Relaxed surfaces of GdTaTiO6 (P212121)

Miller indices refer to the conventional cell with roughly a = 11.0 Å, b = 7.4 Å, c = 5.3 Å. A slab's termination, or an adsorbate's site, needn't be the most stable one. Unless it was free, the lattice is the bulk crystal's, which may come from another functional.

A (230) slab (20 Gd, 120 O, 20 Ta and 20 Ti atoms), relaxed in r2SCAN:
180
Lattice="5.2599 0 0 0 36.2232 0 0 0 26.7544" pbc="T T F"
O 0.677 3.043 7.492
O 1.375 7.936 7.614
O 3.778 26.176 7.57
O 2.228 30.01 7.799
O 2.421 16.298 8.035
O 2.805 34.351 8.01
O 4.936 14.102 8.14
O 0.301 32.177 8.085
O 3.401 22.817 8.348
Ti 1.62 6.408 8.533
O 2.616 4.817 8.59
Gd 1.614 9.829 8.59
Ti 1.245 15.127 8.62
Ta 3.933 24.672 8.595
Gd 3.436 28.263 8.565
O 0.512 18.906 8.684
Ta 4.068 33.245 8.711
O 4.617 0.64 8.873
O 3.728 9.498 8.94
Ta 1.165 3.54 9.066
O 0.19 5.472 9.072
Gd 3.887 17.734 9.147
O 0.398 24.422 9.072
O 1.481 27.402 9.086
Ta 1.361 30.892 9.154
Gd 1.297 35.941 9.242
O 2.207 13.772 9.315
Ti 4.026 13.141 9.394
O 3.025 19.976 9.441
O 0.032 11.683 9.547
O 2.151 1.864 9.604
Ti 3.906 21.562 9.645
O 5.154 29.696 9.559
O 3.107 31.925 9.564
O 0.271 16.195 9.813
O 4.986 34.259 9.937
O 2.413 7.07 10.049
O 0.446 21.348 9.994
Ti 1.196 19.538 10.138
O 4.749 3.134 10.158
O 2.993 25.026 10.161
O 2.793 11.493 10.31
Ta 3.933 1.432 10.44
O 2.381 29.483 10.397
O 0.762 9.229 10.527
Ta 4.209 10.208 10.641
O 4.399 27.309 10.557
Ti 0.999 28.118 10.589
Gd 3.842 5.252 10.769
O 2.352 17.781 10.806
Gd 1.331 23.526 10.865
O 2.865 35.802 10.93
O 4.43 13.866 10.976
O 0.921 31.81 11.04
O 3.4 22.425 11.146
O 5.14 18.491 11.175
O 0.092 0.311 11.318
O 1.787 4.401 11.268
Gd 1.177 12.69 11.442
Gd 4.105 30.821 11.486
Ta 0.952 16.681 11.619
Ta 1.661 7.866 11.69
Ti 3.541 26.205 11.668
O 0.153 6.717 11.843
O 3.406 8.911 11.789
O 1.921 15.044 11.821
O 1.824 26.904 11.827
Ti 4.238 34.747 11.796
O 4.982 24.779 12.009
O 3.329 33.113 11.968
O 2.017 20.1 12.123
O 4.881 11.243 12.24
O 3.246 1.914 12.263
O 0.282 29.181 12.289
O 4.447 16.255 12.393
O 0.734 34.248 12.475
O 2.667 6.476 12.663
O 0.428 22.336 12.741
O 2.467 24.478 12.747
Ti 1.573 32.685 12.672
O 4.716 4.27 12.763
Gd 1.703 0.388 12.936
Ti 1.228 4.999 12.902
Ta 3.673 14.506 12.882
Gd 3.557 18.436 12.914
Ta 4.009 23.378 13.109
O 2.736 12.766 13.152
O 2.587 30.672 13.212
O 1.077 8.832 13.301
O 1.484 17.418 13.351
O 4.114 26.869 13.403
O 5.217 13.615 13.542
O 3.707 35.455 13.454
Ta 1.379 20.909 13.646
O 0.106 31.521 13.602
Gd 4.333 7.675 13.819
Gd 0.927 25.851 13.841
Ti 3.858 3.065 13.852
Ta 1.043 29.781 13.873
O 2.087 3.793 13.992
O 5.096 19.809 14.007
O 3.058 21.951 14.014
O 0.037 1.588 14.091
Ti 4.203 11.602 14.082
O 3.364 10.039 14.28
O 1.818 28.032 14.361
O 0.616 6.15 14.491
O 2.912 15.106 14.465
O 2.251 33.044 14.514
O 4.647 24.187 14.631
O 2.353 19.508 14.745
O 0.699 11.175 14.787
O 2.782 1.347 14.912
O 4.454 17.383 14.928
O 4.551 29.243 14.934
Ti 1.608 9.54 14.958
O 0.776 35.376 14.966
Ta 4.291 0.198 15.065
Ti 0.911 18.082 15.087
Ta 3.582 27.606 15.135
Gd 1.475 13.466 15.269
Gd 3.807 31.597 15.313
O 2.722 7.753 15.436
O 4.417 3.663 15.487
O 0.77 21.862 15.608
O 2.51 25.796 15.58
O 3.551 12.477 15.714
O 0.235 8.485 15.825
O 1.8 30.421 15.778
Gd 3.961 20.761 15.889
O 4.982 26.506 15.948
Gd 1.212 2.812 15.986
Ta 1.579 34.08 16.113
Ti 3.629 16.169 16.166
O 1.769 16.978 16.197
O 3.392 35.058 16.227
Ta 1.303 6.632 16.315
O 5.011 14.804 16.357
O 0.163 32.794 16.444
O 2.119 4.93 16.596
O 0.363 19.261 16.594
Ti 3.826 24.749 16.617
O 5.043 0.994 16.705
O 2.356 10.028 16.817
O 3.076 22.939 16.76
O 2.901 28.092 16.942
Ti 1.276 22.725 17.11
O 4.781 6.2 17.15
O 0.477 12.362 17.191
O 2.524 14.591 17.195
O 2.662 32.604 17.207
O 0.395 24.311 17.314
O 4.837 30.515 17.44
Ti 1.396 31.146 17.361
Gd 3.927 8.346 17.512
Ta 3.991 13.395 17.601
Gd 1.257 26.553 17.608
O 2.82 2.592 17.683
Ta 3.795 4.524 17.688
O 4.111 16.885 17.669
O 3.028 19.865 17.682
O 1.099 34.789 17.814
O 1.988 7.424 17.881
Ta 1.438 11.042 18.043
O 3.142 25.381 18.07
Ti 3.875 29.16 18.134
Ti 4.25 1.656 18.221
O 5.246 3.247 18.164
Gd 0.806 16.024 18.19
Ta 1.303 19.615 18.159
Gd 4.244 34.458 18.164
O 0.771 21.47 18.406
O 2.306 30.185 18.614
O 0.176 9.936 18.744
O 2.931 12.11 18.669
O 5.051 27.989 18.719
O 4.857 14.277 18.956
O 4.005 0.128 19.141
O 1.148 18.111 19.185
O 3.307 5.021 19.262
